Relaxed structures from a DFT study of interstitial Li at the coherent twin boundary on (111) in BN (F-43m)

They can include metastable forms and reference structures, such as a clean host or a free molecule. Learned potentials proposed many of the starting structures, and made any amorphous part.

A guest at one site (B192LiN192, charge +1), relaxed in r2SCAN:
385
Lattice="7.6573 -4.4209 0 0 8.8419 0 0 0 33.382" pbc="T T T"
N 3.828 -2.211 1.538
N 6.381 -2.211 1.538
N -0.001 0 1.538
N 2.552 0 1.538
N 5.104 0 1.538
N 1.276 2.21 1.538
N 3.828 2.21 1.538
N 6.381 2.21 1.538
N -0.001 4.421 1.538
N 2.552 4.421 1.538
N 5.104 4.421 1.538
N 1.276 6.631 1.538
B 5.104 -2.948 2.053
B 1.276 -0.737 2.053
B 3.828 -0.737 2.053
B 6.381 -0.737 2.053
B -0.001 1.473 2.053
B 2.552 1.473 2.053
B 5.104 1.473 2.053
B 1.276 3.684 2.053
B 3.828 3.684 2.053
B 6.381 3.684 2.053
B -0.001 5.894 2.053
B 2.552 5.894 2.053
N 5.104 -2.948 3.622
N 1.276 -0.737 3.622
N 3.828 -0.737 3.622
N 6.381 -0.737 3.622
N -0.001 1.473 3.622
N 2.552 1.473 3.622
N 5.104 1.473 3.622
N 1.276 3.684 3.622
N 3.828 3.684 3.622
N 6.381 3.684 3.622
N -0.001 5.894 3.622
N 2.552 5.894 3.622
B 6.38 -3.684 4.135
B 2.552 -1.474 4.135
B 5.104 -1.474 4.135
B 1.276 0.737 4.135
B 3.828 0.737 4.135
B 6.381 0.736 4.135
B -0.001 2.947 4.135
B 2.552 2.947 4.135
B 5.104 2.947 4.135
B 1.276 5.157 4.135
B 3.828 5.158 4.135
B -0.001 7.368 4.135
N 6.38 -3.684 5.706
N 2.552 -1.474 5.706
N 5.104 -1.474 5.706
N 1.276 0.737 5.706
N 3.828 0.737 5.706
N 6.381 0.736 5.706
N -0.001 2.947 5.706
N 2.552 2.947 5.706
N 5.104 2.947 5.706
N 1.276 5.157 5.706
N 3.828 5.158 5.706
N -0.001 7.368 5.706
B 3.828 -2.211 6.218
B 6.38 -2.21 6.217
B -0.001 0 6.217
B 2.552 0 6.217
B 5.104 0 6.218
B 1.276 2.211 6.217
B 3.828 2.21 6.218
B 6.38 2.21 6.217
B -0.001 4.421 6.218
B 2.552 4.421 6.218
B 5.104 4.421 6.217
B 1.276 6.631 6.217
N 3.828 -2.211 7.791
N 6.38 -2.21 7.79
N -0.001 0 7.79
N 2.553 0 7.79
N 5.104 0 7.791
N 1.276 2.211 7.79
N 3.828 2.21 7.791
N 6.38 2.209 7.79
N -0.001 4.421 7.791
N 2.552 4.421 7.791
N 5.103 4.421 7.79
N 1.276 6.63 7.79
B 5.103 -2.947 8.305
B 1.278 -0.738 8.302
B 3.829 -0.738 8.306
B 6.38 -0.736 8.306
B -0.001 1.476 8.302
B 2.553 1.474 8.305
B 5.103 1.473 8.306
B 1.276 3.685 8.306
B 3.827 3.683 8.306
B 6.378 3.683 8.302
B -0.001 5.893 8.305
B 2.553 5.894 8.306
N 5.103 -2.947 9.895
N 1.279 -0.739 9.89
N 3.83 -0.737 9.895
N 6.38 -0.736 9.895
N -0.001 1.477 9.89
N 2.554 1.474 9.895
N 5.103 1.472 9.895
N 1.276 3.685 9.895
N 3.827 3.683 9.895
N 6.377 3.682 9.89
N -0.001 5.892 9.895
N 2.553 5.893 9.895
B 3.826 -2.21 10.412
B 6.378 -2.205 10.402
B -0.001 0 10.38
B 2.558 -0.001 10.402
B 5.104 0 10.412
B 1.279 2.216 10.402
B 3.83 2.211 10.412
B 6.377 2.205 10.402
B -0.001 4.419 10.412
B 2.552 4.421 10.412
B 5.098 4.42 10.402
B 1.279 6.626 10.402
N -0.001 0 11.934
N 3.823 -2.208 11.989
N 6.372 -2.201 11.98
N 2.564 0.002 11.98
N 5.104 0 11.988
N 1.284 2.22 11.98
N 3.833 2.213 11.989
N 6.377 2.198 11.98
N -0.001 4.415 11.989
N 2.552 4.421 11.988
N 5.092 4.423 11.98
N 1.28 6.619 11.98
B 6.316 -3.647 12.455
B 2.553 -1.475 12.508
B 5.094 -1.465 12.51
B 3.841 0.741 12.51
B 6.378 0.723 12.51
B 1.34 0.774 12.455
B -0.001 2.949 12.508
B 5.103 2.946 12.508
B 2.562 2.956 12.51
B 1.278 5.144 12.51
B 3.816 5.162 12.51
B -0.001 7.293 12.455
Li -0.001 0 13.553
N 6.337 -3.659 14.096
N 2.562 -1.48 14.082
N 5.101 -1.469 14.079
N 3.834 0.737 14.079
N 6.378 0.731 14.079
N 1.319 0.762 14.096
N 5.094 2.941 14.082
N -0.001 2.959 14.082
N 2.556 2.952 14.079
N 1.278 5.152 14.079
N 3.822 5.158 14.079
N -0.001 7.318 14.096
B 5.077 -2.932 14.616
B 3.836 -0.733 14.609
B 6.373 -0.732 14.609
B 2.579 1.489 14.616
B 5.104 1.464 14.609
B 1.283 3.689 14.609
B 3.82 3.688 14.609
B -0.001 5.863 14.616
B 2.553 5.885 14.609
B 1.339 -0.774 14.657
B -0.001 1.546 14.657
B 6.317 3.647 14.657
N 5.099 -2.944 16.17
N 1.283 -0.741 16.176
N 3.829 -0.736 16.167
N 6.379 -0.737 16.167
N -0.001 1.482 16.176
N 2.558 1.477 16.17
N 5.105 1.472 16.167
N 1.277 3.684 16.167
N 3.827 3.685 16.167
N 6.373 3.68 16.176
N -0.001 5.888 16.17
N 2.551 5.893 16.167
B 3.825 -2.209 16.699
B 6.372 -2.204 16.703
B -0.001 0 16.698
B 2.562 0.003 16.703
B 5.104 0 16.698
B 1.284 2.217 16.703
B 3.831 2.212 16.699
B 6.379 2.2 16.703
B -0.001 4.417 16.699
B 2.552 4.421 16.698
B 5.094 4.424 16.703
B 1.278 6.621 16.703
N 3.826 -2.21 18.25
N -0.001 0 18.245
N 5.104 0 18.249
N 3.83 2.211 18.25
N -0.001 4.419 18.25
N 2.552 4.421 18.249
N 6.379 -2.21 18.25
N 2.554 0.001 18.25
N 1.277 2.211 18.25
N 6.381 2.208 18.25
N 5.103 4.422 18.25
N 1.276 6.629 18.25
B 6.379 -3.684 18.777
B 2.552 -1.474 18.779
B 5.103 -1.473 18.779
B 1.277 0.737 18.777
B 3.83 0.738 18.779
B 6.38 0.735 18.779
B -0.001 2.947 18.779
B 2.554 2.948 18.779
B 5.104 2.947 18.779
B 1.276 5.156 18.779
B 3.826 5.158 18.779
B -0.001 7.366 18.777
N 6.381 -3.684 20.328
N 2.552 -1.474 20.329
N 5.104 -1.474 20.33
N 1.276 0.736 20.328
N 3.828 0.737 20.33
N 6.381 0.736 20.33
N -0.001 2.947 20.329
N 2.552 2.947 20.33
N 5.105 2.947 20.329
N 1.276 5.157 20.33
N 3.828 5.158 20.33
N -0.001 7.368 20.328
B 5.104 -2.947 20.857
B 1.276 -0.737 20.856
B 3.828 -0.737 20.857
B 6.38 -0.737 20.857
B -0.001 1.473 20.856
B 2.552 1.474 20.857
B 5.105 1.473 20.857
B 1.276 3.684 20.857
B 3.828 3.684 20.857
B 6.381 3.684 20.856
B -0.001 5.894 20.857
B 2.552 5.894 20.857
N 5.104 -2.948 22.409
N 1.276 -0.737 22.409
N 3.828 -0.737 22.41
N 6.381 -0.737 22.41
N -0.001 1.473 22.409
N 2.552 1.473 22.409
N 5.104 1.473 22.41
N 1.276 3.684 22.41
N 3.828 3.684 22.41
N 6.381 3.684 22.409
N -0.001 5.894 22.409
N 2.552 5.894 22.41
B 3.828 -2.211 22.935
B 6.381 -2.211 22.935
B -0.001 0 22.935
B 2.552 0 22.935
B 5.104 0 22.935
B 1.276 2.21 22.935
B 3.828 2.21 22.935
B 6.381 2.21 22.935
B -0.001 4.421 22.935
B 2.552 4.421 22.935
B 5.104 4.421 22.935
B 1.276 6.631 22.935
N 3.828 -2.211 24.49
N 6.381 -2.211 24.49
N -0.001 0 24.49
N 2.552 0 24.49
N 5.104 0 24.49
N 1.276 2.21 24.49
N 3.828 2.21 24.49
N 6.381 2.21 24.49
N -0.001 4.421 24.49
N 2.552 4.421 24.49
N 5.104 4.421 24.49
N 1.276 6.631 24.49
B 6.381 -3.684 25.018
B 2.552 -1.474 25.018
B 5.104 -1.474 25.018
B 1.276 0.737 25.018
B 3.828 0.737 25.018
B 6.381 0.737 25.018
B -0.001 2.947 25.018
B 2.552 2.947 25.018
B 5.104 2.947 25.018
B 1.276 5.158 25.018
B 3.828 5.157 25.018
B -0.001 7.368 25.018
N 6.381 -3.684 26.588
N 2.552 -1.474 26.588
N 5.104 -1.474 26.588
N 1.276 0.737 26.588
N 3.828 0.737 26.588
N 6.381 0.737 26.588
N -0.001 2.947 26.588
N 2.552 2.947 26.588
N 5.104 2.947 26.588
N 1.276 5.158 26.588
N 3.828 5.157 26.588
N -0.001 7.368 26.588
B 3.828 -2.211 27.113
B 6.381 -2.211 27.113
B -0.001 0 27.113
B 2.552 0 27.113
B 5.104 0 27.113
B 1.276 2.21 27.113
B 3.828 2.21 27.113
B 6.381 2.21 27.113
B -0.001 4.421 27.113
B 2.552 4.421 27.113
B 5.104 4.421 27.113
B 1.276 6.631 27.113
N 3.828 -2.211 28.671
N 6.381 -2.211 28.671
N -0.001 0 28.671
N 2.552 0 28.671
N 5.104 0 28.671
N 1.276 2.21 28.671
N 3.828 2.21 28.671
N 6.381 2.21 28.671
N -0.001 4.421 28.671
N 2.552 4.421 28.671
N 5.104 4.421 28.671
N 1.276 6.631 28.671
B 5.104 -2.948 29.192
B 1.276 -0.737 29.192
B 3.828 -0.737 29.192
B 6.381 -0.737 29.192
B -0.001 1.473 29.192
B 2.552 1.473 29.192
B 5.104 1.473 29.192
B 1.276 3.684 29.192
B 3.828 3.684 29.192
B 6.381 3.684 29.192
B -0.001 5.894 29.192
B 2.552 5.894 29.192
N 5.104 -2.948 30.754
N 1.276 -0.737 30.754
N 3.828 -0.737 30.754
N 6.381 -0.737 30.754
N -0.001 1.473 30.754
N 2.552 1.473 30.754
N 5.104 1.473 30.754
N 1.276 3.684 30.754
N 3.828 3.684 30.754
N 6.381 3.684 30.754
N -0.001 5.894 30.754
N 2.552 5.894 30.754
B 6.381 -3.684 31.272
B 2.552 -1.474 31.272
B 5.104 -1.474 31.272
B 1.276 0.737 31.272
B 3.828 0.737 31.272
B 6.381 0.737 31.272
B -0.001 2.947 31.272
B 2.552 2.947 31.272
B 5.104 2.947 31.272
B 1.276 5.158 31.272
B 3.828 5.158 31.272
B -0.001 7.368 31.272
N 6.381 -3.684 32.836
N 2.552 -1.474 32.836
N 5.104 -1.474 32.836
N 1.276 0.737 32.836
N 3.828 0.737 32.836
N 6.381 0.737 32.836
N -0.001 2.947 32.836
N 2.552 2.947 32.836
N 5.104 2.947 32.836
N 1.276 5.158 32.836
N 3.828 5.158 32.836
N -0.001 7.368 32.836
B 3.828 -2.211 33.353
B 6.381 -2.211 33.353
B -0.001 0 33.353
B 2.552 0 33.353
B 5.104 0 33.353
B 1.276 2.21 33.353
B 3.828 2.21 33.353
B 6.381 2.21 33.353
B -0.001 4.421 33.353
B 2.552 4.421 33.353
B 5.104 4.421 33.353
B 1.276 6.631 33.353

A guest at one site (B192LiN192, charge +1), relaxed in r2SCAN:
385
Lattice="7.6573 -4.4209 0 0 8.8419 0 0 0 33.382" pbc="T T T"
N 6.38 -2.211 1.537
N 2.551 -0.001 1.537
N 5.104 -0.001 1.537
N 7.656 -0.001 1.537
N 1.275 2.21 1.537
N 3.828 2.21 1.537
N 6.38 2.21 1.537
N 2.551 4.42 1.537
N 5.104 4.42 1.537
N 7.656 4.42 1.537
N 1.275 6.631 1.537
N 3.828 6.631 1.537
B 7.656 -2.948 2.05
B 3.828 -0.738 2.05
B 6.38 -0.737 2.051
B 2.551 1.473 2.05
B 5.104 1.473 2.05
B 7.656 1.473 2.051
B 1.275 3.684 2.05
B 3.828 3.684 2.05
B 6.38 3.684 2.051
B 2.551 5.894 2.051
B 5.104 5.894 2.051
B 1.275 8.104 2.05
N 7.656 -2.948 3.621
N 3.828 -0.738 3.621
N 6.38 -0.737 3.622
N 2.551 1.473 3.621
N 5.104 1.473 3.621
N 7.656 1.473 3.622
N 1.275 3.684 3.621
N 3.828 3.684 3.621
N 6.38 3.684 3.622
N 2.551 5.894 3.622
N 5.104 5.894 3.622
N 1.275 8.104 3.621
B 5.104 -1.474 4.134
B 7.656 -1.474 4.133
B 1.275 0.736 4.133
B 3.828 0.736 4.133
B 6.38 0.736 4.134
B 2.551 2.947 4.133
B 5.105 2.947 4.133
B 7.656 2.947 4.134
B 1.275 5.157 4.134
B 3.828 5.157 4.134
B 6.38 5.157 4.134
B 2.551 7.367 4.133
N 6.38 -3.684 5.707
N 5.103 -1.474 5.707
N 7.655 -1.473 5.706
N 1.275 0.736 5.706
N 3.828 0.736 5.706
N 6.38 0.737 5.707
N 2.551 2.947 5.706
N 5.105 2.947 5.706
N 1.275 5.157 5.707
N 3.828 5.157 5.707
N -0.001 7.368 5.707
N 2.551 7.366 5.706
B 6.379 -2.21 6.218
B 2.551 -0.003 6.213
B 5.104 -0.001 6.217
B 7.655 0 6.218
B 1.273 2.211 6.213
B 3.83 2.211 6.213
B 6.381 2.211 6.218
B 2.551 4.421 6.217
B 5.105 4.421 6.218
B 7.656 4.42 6.217
B 1.275 6.629 6.218
B 3.828 6.629 6.218
N 6.378 -2.21 7.794
N 2.551 -0.004 7.787
N 5.105 -0.001 7.793
N 7.655 0 7.794
N 1.272 2.211 7.787
N 3.83 2.211 7.787
N 6.382 2.211 7.794
N 2.551 4.421 7.793
N 5.105 4.421 7.794
N 7.655 4.42 7.793
N 1.275 6.629 7.794
N 3.828 6.629 7.794
B 7.65 -2.949 8.302
B 3.831 -0.742 8.302
B 6.379 -0.737 8.312
B 2.551 1.473 8.28
B 5.11 1.472 8.302
B 7.656 1.473 8.312
B 1.273 3.689 8.302
B 3.83 3.689 8.302
B 6.381 3.684 8.312
B 2.551 5.893 8.312
B 5.104 5.894 8.312
B 1.271 8.1 8.302
N 2.551 1.473 9.847
N 7.643 -2.945 9.894
N 3.831 -0.75 9.894
N 6.375 -0.734 9.903
N 5.117 1.476 9.894
N 7.656 1.473 9.902
N 1.266 3.693 9.894
N 3.836 3.693 9.894
N 6.385 3.686 9.903
N 2.551 5.888 9.903
N 5.104 5.894 9.902
N 1.271 8.092 9.894
B 6.367 -2.207 10.426
B 2.551 -0.076 10.371
B 5.105 -0.001 10.424
B 7.646 0.008 10.426
B 1.21 2.248 10.371
B 3.893 2.248 10.371
B 6.393 2.214 10.426
B 2.551 4.422 10.424
B 5.114 4.429 10.426
B 7.655 4.42 10.424
B 1.273 6.618 10.426
B 3.83 6.618 10.426
Li 2.551 1.473 11.467
N 6.374 -2.21 11.995
N 2.551 -0.051 12.01
N 5.114 -0.006 11.997
N 7.652 0.004 11.995
N 1.232 2.235 12.01
N 3.871 2.235 12.01
N 6.386 2.211 11.995
N 2.551 4.432 11.997
N 5.108 4.425 11.995
N 7.646 4.415 11.997
N 1.273 6.625 11.995
N 3.83 6.625 11.995
B 5.105 -1.483 12.525
B 7.629 -1.459 12.532
B 6.388 0.74 12.525
B 7.655 2.938 12.525
B 5.131 2.962 12.532
B 1.268 5.162 12.525
B 3.835 5.162 12.525
B 6.372 5.161 12.525
B 2.551 7.336 12.532
B 1.212 0.7 12.571
B 3.891 0.7 12.571
B 2.551 3.02 12.571
N 6.379 -3.683 14.082
N 5.103 -1.476 14.082
N 7.651 -1.471 14.085
N 1.268 0.732 14.091
N 3.835 0.732 14.091
N 6.381 0.738 14.082
N 5.109 2.95 14.085
N 2.551 2.955 14.091
N 1.273 5.157 14.082
N 3.829 5.157 14.082
N 0 7.366 14.082
N 2.551 7.361 14.085
B 7.646 -2.944 14.619
B 3.829 -0.748 14.619
B 6.377 -0.736 14.614
B 2.551 1.473 14.613
B 5.114 1.477 14.619
B 7.656 1.473 14.613
B 1.267 3.69 14.619
B 3.836 3.69 14.619
B 6.383 3.685 14.614
B 2.551 5.89 14.614
B 5.104 5.894 14.613
B 1.273 8.094 14.619
N 7.655 -2.947 16.165
N 3.828 -0.739 16.165
N 6.378 -0.736 16.165
N 2.551 1.473 16.16
N 5.106 1.474 16.165
N 7.656 1.473 16.164
N 1.273 3.684 16.165
N 3.829 3.684 16.165
N 6.382 3.684 16.165
N 2.551 5.892 16.165
N 5.104 5.894 16.164
N 1.275 8.102 16.165
B 6.378 -2.21 16.694
B 2.551 -0.002 16.693
B 5.104 -0.001 16.694
B 7.655 0 16.694
B 1.274 2.211 16.693
B 3.829 2.211 16.693
B 6.382 2.211 16.694
B 2.551 4.421 16.694
B 5.105 4.421 16.694
B 7.656 4.42 16.694
B 1.275 6.629 16.694
B 3.828 6.629 16.694
N 6.38 -2.211 18.245
N -0.001 0 18.245
N 2.551 0 18.244
N 5.104 0 18.245
N 7.656 0 18.245
N 1.275 2.21 18.244
N 3.827 2.21 18.244
N 6.38 2.21 18.245
N 2.551 4.42 18.245
N 5.104 4.421 18.245
N 1.275 6.63 18.245
N 3.828 6.63 18.245
B 5.104 -1.474 18.773
B 7.656 -1.474 18.772
B 1.275 0.736 18.772
B 3.828 0.736 18.772
B 6.38 0.736 18.773
B 2.551 2.947 18.772
B 5.104 2.947 18.772
B 7.656 2.947 18.773
B 1.275 5.157 18.773
B 3.828 5.157 18.773
B 6.38 5.157 18.773
B 2.551 7.367 18.772
N 5.104 -1.474 20.325
N 7.656 -1.474 20.325
N 1.275 0.736 20.325
N 3.827 0.736 20.325
N 6.38 0.736 20.325
N 2.551 2.947 20.325
N 5.104 2.947 20.325
N 7.656 2.947 20.325
N 1.275 5.157 20.325
N 3.828 5.157 20.325
N 6.38 5.157 20.325
N 2.551 7.368 20.325
B 7.656 -2.948 20.851
B 3.828 -0.737 20.851
B 6.38 -0.737 20.851
B 2.551 1.473 20.851
B 5.104 1.473 20.851
B 7.656 1.473 20.851
B 1.275 3.683 20.851
B 3.828 3.683 20.851
B 6.38 3.684 20.851
B 2.551 5.894 20.851
B 5.104 5.894 20.851
B 1.275 8.105 20.851
N 7.656 -2.948 22.406
N 3.828 -0.737 22.406
N 6.38 -0.737 22.406
N 2.551 1.473 22.406
N 5.104 1.473 22.406
N 7.656 1.473 22.406
N 1.275 3.683 22.406
N 3.828 3.683 22.406
N 6.38 3.683 22.406
N 2.551 5.894 22.406
N 5.104 5.894 22.406
N 1.275 8.105 22.406
B 6.38 -2.211 22.93
B 2.551 -0.001 22.93
B 5.104 -0.001 22.93
B 7.656 -0.001 22.93
B 1.275 2.21 22.93
B 3.828 2.21 22.93
B 6.38 2.21 22.93
B 2.551 4.42 22.93
B 5.104 4.42 22.93
B 7.656 4.42 22.93
B 1.275 6.631 22.93
B 3.828 6.631 22.93
N 6.38 -2.211 24.486
N 2.551 -0.001 24.486
N 5.104 -0.001 24.486
N 7.656 -0.001 24.486
N 1.275 2.21 24.486
N 3.828 2.21 24.486
N 6.38 2.21 24.486
N 2.551 4.42 24.486
N 5.104 4.42 24.486
N 7.656 4.42 24.486
N 1.275 6.631 24.486
N 3.828 6.631 24.486
B 5.104 -1.474 25.013
B 7.656 -1.474 25.013
B 1.275 0.736 25.013
B 3.828 0.736 25.013
B 6.38 0.736 25.013
B 2.551 2.947 25.013
B 5.104 2.947 25.013
B 7.656 2.947 25.013
B 1.275 5.157 25.013
B 3.828 5.157 25.013
B 6.38 5.157 25.013
B 2.551 7.368 25.013
N 5.104 -1.474 26.585
N 7.656 -1.474 26.585
N 1.275 0.736 26.585
N 3.828 0.736 26.585
N 6.38 0.736 26.585
N 2.551 2.947 26.585
N 5.104 2.947 26.585
N 7.656 2.947 26.585
N 1.275 5.157 26.585
N 3.828 5.157 26.585
N 6.38 5.157 26.585
N 2.551 7.368 26.585
B 6.38 -2.211 27.108
B 2.551 -0.001 27.108
B 5.104 -0.001 27.108
B 7.656 -0.001 27.108
B 1.275 2.21 27.108
B 3.828 2.21 27.108
B 6.38 2.21 27.108
B 2.551 4.42 27.108
B 5.104 4.42 27.108
B 7.656 4.42 27.108
B 1.275 6.631 27.108
B 3.828 6.631 27.108
N 6.38 -2.211 28.669
N 2.551 -0.001 28.669
N 5.104 -0.001 28.669
N 7.656 -0.001 28.669
N 1.275 2.21 28.669
N 3.828 2.21 28.669
N 6.38 2.21 28.669
N 2.551 4.42 28.669
N 5.104 4.42 28.669
N 7.656 4.42 28.669
N 1.275 6.631 28.669
N 3.828 6.631 28.669
B 7.656 -2.948 29.188
B 3.828 -0.737 29.188
B 6.38 -0.737 29.188
B 2.551 1.473 29.188
B 5.104 1.473 29.188
B 7.656 1.473 29.188
B 1.275 3.684 29.188
B 3.828 3.684 29.188
B 6.38 3.684 29.188
B 2.551 5.894 29.188
B 5.104 5.894 29.188
B 1.275 8.104 29.188
N 7.656 -2.948 30.752
N 3.828 -0.737 30.752
N 6.38 -0.737 30.752
N 2.551 1.473 30.752
N 5.104 1.473 30.752
N 7.656 1.473 30.752
N 1.275 3.684 30.752
N 3.828 3.684 30.752
N 6.38 3.684 30.752
N 2.551 5.894 30.752
N 5.104 5.894 30.752
N 1.275 8.104 30.752
B 5.104 -1.474 31.269
B 7.656 -1.474 31.269
B 1.275 0.736 31.269
B 3.828 0.736 31.269
B 6.38 0.736 31.269
B 2.551 2.947 31.269
B 5.104 2.947 31.269
B 7.656 2.947 31.269
B 1.275 5.157 31.269
B 3.828 5.157 31.269
B 6.38 5.157 31.269
B 2.551 7.368 31.269
N 5.104 -1.474 32.835
N 7.656 -1.474 32.835
N 1.275 0.736 32.835
N 3.828 0.736 32.835
N 6.38 0.736 32.835
N 2.551 2.947 32.835
N 5.104 2.947 32.835
N 7.656 2.947 32.835
N 1.275 5.157 32.835
N 3.828 5.157 32.835
N 6.38 5.157 32.835
N 2.551 7.368 32.835
B 6.38 -2.211 33.35
B 2.551 -0.001 33.35
B 5.104 -0.001 33.35
B 7.656 -0.001 33.35
B 1.275 2.21 33.35
B 3.828 2.21 33.35
B 6.38 2.21 33.35
B 2.551 4.42 33.35
B 5.104 4.42 33.35
B 7.656 4.42 33.35
B 1.275 6.631 33.35
B 3.828 6.631 33.35
